Relaxed surfaces of ScSnO (P4/nmm)

Miller indices refer to the conventional cell with roughly a = 3.9 Å, c = 8.0 Å. A slab's termination, or an adsorbate's site, needn't be the most stable one. Unless it was free, the lattice is the bulk crystal's, which may come from another functional.

A (001) slab with Sn2 beyond the crystal's formula (4 O, 4 Sc and 6 Sn atoms), relaxed in r2SCAN:
14
Lattice="3.8339 0 0 0 3.8339 0 0 0 30.3728" pbc="T T F"
Sn 0.958 0.958 7.176
Sn 2.875 2.875 8.564
Sc 0.958 0.958 10.691
O 2.875 0.958 11.577
O 0.958 2.875 11.577
Sc 2.875 2.875 12.469
Sn 0.958 0.958 14.558
Sn 2.875 2.875 15.814
Sc 0.958 0.958 17.904
O 2.875 0.958 18.795
O 0.958 2.875 18.795
Sc 2.875 2.875 19.682
Sn 0.958 0.958 21.809
Sn 2.875 2.875 23.197

A (001) slab with Sn2 beyond the crystal's formula (8 O, 8 Sc and 10 Sn atoms), relaxed in r2SCAN:
26
Lattice="5.4219 0 0 0 5.4219 0 0 0 30.3728" pbc="T T F"
Sn 1.355 0 7.23
Sn 4.066 0 8.474
Sn 1.355 2.711 8.473
Sc 1.355 0 10.723
Sc 4.066 2.711 10.705
O 2.712 1.357 11.595
O 5.421 1.357 11.595
O 2.712 4.065 11.595
O 5.421 4.065 11.595
Sc 4.066 0 12.491
Sc 1.355 2.711 12.492
Sn 1.355 0 14.575
Sn 4.066 2.711 14.577
Sn 4.066 0 15.796
Sn 1.355 2.711 15.797
Sc 1.355 0 17.881
Sc 4.066 2.711 17.882
O 2.712 1.354 18.778
O 5.421 1.354 18.778
O 2.712 4.068 18.778
O 5.421 4.068 18.778
Sc 1.355 2.711 19.65
Sc 4.066 0 19.667
Sn 1.355 0 21.9
Sn 4.066 2.711 21.899
Sn 1.355 2.711 23.143

A (001) slab (8 O, 8 Sc and 8 Sn atoms), relaxed in r2SCAN:
24
Lattice="3.8339 0 0 0 7.6677 0 0 0 30.3728" pbc="T T F"
Sn 0.958 3.425 7.774
Sn 2.875 5.462 8.459
Sc 0.958 2.948 10.817
Sc 0.958 6.637 10.752
O 0.958 0.944 11.393
O 2.875 2.89 11.574
O 2.875 6.708 11.619
O 0.958 4.817 11.694
Sc 2.875 0.953 12.48
Sc 2.875 4.815 12.604
Sn 0.958 2.802 14.495
Sn 0.958 6.778 14.605
Sn 2.875 4.723 15.768
Sn 2.875 1.032 15.878
Sc 0.958 6.686 17.769
Sc 0.958 2.881 17.893
O 2.875 6.685 18.679
O 0.958 0.944 18.799
O 0.958 4.793 18.753
O 2.875 2.89 18.98
Sc 2.875 0.886 19.555
Sc 2.875 4.865 19.621
Sn 0.958 6.04 21.914
Sn 2.875 0.409 22.599

A (001) slab (8 O, 8 Sc and 8 Sn atoms), relaxed in r2SCAN:
24
Lattice="5.4219 0 0 0 5.4219 0 0 0 28.0156" pbc="T T F"
Sn 4.893 1.029 6.989
Sn 2.182 1.682 6.989
Sc 1.188 0.106 9.62
Sc 3.899 2.605 9.62
O 2.546 4.069 10.258
O 5.257 4.064 10.258
O 2.547 1.353 10.575
O 5.258 1.358 10.575
Sc 1.192 2.824 11.342
Sc 3.903 5.308 11.342
Sn 3.898 2.895 13.391
Sn 1.187 5.237 13.391
Sn 3.898 0.185 14.625
Sn 1.187 2.526 14.625
Sc 1.192 0.114 16.673
Sc 3.903 2.597 16.673
O 2.547 4.064 17.441
O 5.258 4.069 17.441
O 2.546 1.358 17.757
O 5.257 1.353 17.757
Sc 1.188 2.817 18.396
Sc 3.899 5.316 18.396
Sn 4.895 3.742 21.026
Sn 2.184 4.391 21.026

A (001) slab with Sn2 beyond the crystal's formula (8 O, 8 Sc and 10 Sn atoms), relaxed in r2SCAN:
26
Lattice="3.8339 0 0 0 7.6677 0 0 0 30.3728" pbc="T T F"
Sn 0.958 1.39 7.956
Sn 0.958 4.369 7.961
Sn 2.875 6.713 8.024
Sc 0.958 6.711 10.71
Sc 0.958 2.878 10.814
O 0.958 0.943 11.609
O 2.875 2.877 11.585
O 0.958 4.811 11.613
O 2.875 6.711 11.603
Sc 2.875 0.935 12.531
Sc 2.875 4.82 12.53
Sn 0.958 2.867 14.571
Sn 0.958 6.718 14.596
Sn 2.875 0.967 15.802
Sn 2.875 4.783 15.777
Sc 0.958 2.899 17.842
Sc 0.958 6.682 17.843
O 0.958 0.957 18.788
O 2.875 2.891 18.764
O 0.958 4.79 18.77
O 2.875 6.691 18.76
Sc 2.875 0.956 19.559
Sc 2.875 4.79 19.663
Sn 0.958 4.788 22.349
Sn 2.875 2.444 22.416
Sn 2.875 7.132 22.412

A (001) slab with Sc2O2 beyond the crystal's formula (4 O, 4 Sc and 2 Sn atoms), relaxed in r2SCAN:
10
Lattice="3.8339 0 0 0 3.8339 0 0 0 23.8359" pbc="T T F"
Sc 0.958 0.958 7.723
O 2.875 0.958 8.346
O 0.958 2.875 8.346
Sc 2.875 2.875 9.395
Sn 0.958 0.958 11.292
Sn 2.875 2.875 12.543
Sc 0.958 0.958 14.441
O 2.875 0.958 15.49
O 0.958 2.875 15.49
Sc 2.875 2.875 16.113
